Trigonal LaCl2I from first principles

This crystal was derived from LaH2I (R-3m; itself a constructed crystal) by replacing H by Cl.

Method
The geometry is from r2SCAN+D3(BJ) (our DFT code, 500 eV cutoff) under symmetry constraints. Values from the hybrid HSE06+D3(BJ) (our DFT code) and rVV10 (our DFT code) follow a separate relaxation.

Computing times, on virtual CPUs of a shared AMD EPYC server
Method | k-points | One run
r2SCAN+D3(BJ) (our DFT code) | 6×6×6 | 42 s on 1 CPU
r2SCAN+D3(BJ) (VASP) | 6×6×6 | not given
rVV10 (our DFT code) | 6×6×6 | 76 s on 1 CPU
r2SCAN (VASP) | 6×6×6 | not given
DD-RSH-CAM (VASP) | 3×3×3 | not given
HSE06+D3(BJ) (our DFT code) | 3×3×3 | 33 s on 1 CPU
One run is the wall time to compute the 8-atom cell from scratch, at fixed geometry with those k-points, plus any analysis of its bands, orbitals and charges, which differs between methods. One run of DD-RSH-CAM (VASP) leaves out the run for its permittivity. Semilocal runs correct the energies, forces and stresses of HSE06+D3(BJ) (our DFT code) for a coarse k-mesh, and a single run's time leaves them out.

A machine-learned potential finds that this structure, once disturbed, distorts and gains at least 86 meV per atom. Spin-orbit coupling is left out of the properties listed below, though the crystal holds I. The formation energy's elemental references include the I2 molecule. HSE06+D3(BJ) (our DFT code): In tests on layered crystals, this functional made a layer's own lattice about 1% too small, and put the layers about 3% too close. The HSE06+D3(BJ) k-mesh is coarse, which can put its gap about 0.05 eV off.

Structure
The crystal is trigonal (R-3m). Its primitive cell in extended XYZ format, in Å:
8
Lattice="-2.4764 4.2893 0 2.4764 4.2893 0 -2.4764 -1.4298 -11.6483" pbc="T T T"
Cl 0 2.86 -5.102
Cl -2.476 4.289 -6.546
Cl -2.476 1.43 -7.858
Cl 0 5.719 -3.79
I 0 2.86 -1.576
I -2.476 4.289 -10.072
La 0 2.86 -7.998
La -2.476 4.289 -3.65

Properties
Property | r2SCAN+D3(BJ) | HSE06+D3(BJ) | rVV10
Band gap (eV) | 2.74 | 3.76 | 2.14
Formation energy (eV/atom) | −2.471 | −2.431 | −2.326
Volume per atom (Å³) | 30.93 | 29.24 | 30.98
Bulk modulus (GPa) | n/a | 32 | 30

In r2SCAN+D3(BJ) the gap is indirect; the valence edge is mainly I p; the conduction edge is mainly La f. The hybrid DD-RSH-CAM in the program VASP disagrees on the band gap, giving 4.72 eV.

Stability
At 0 K, r2SCAN+D3(BJ) finds no imaginary vibration at the zone centre.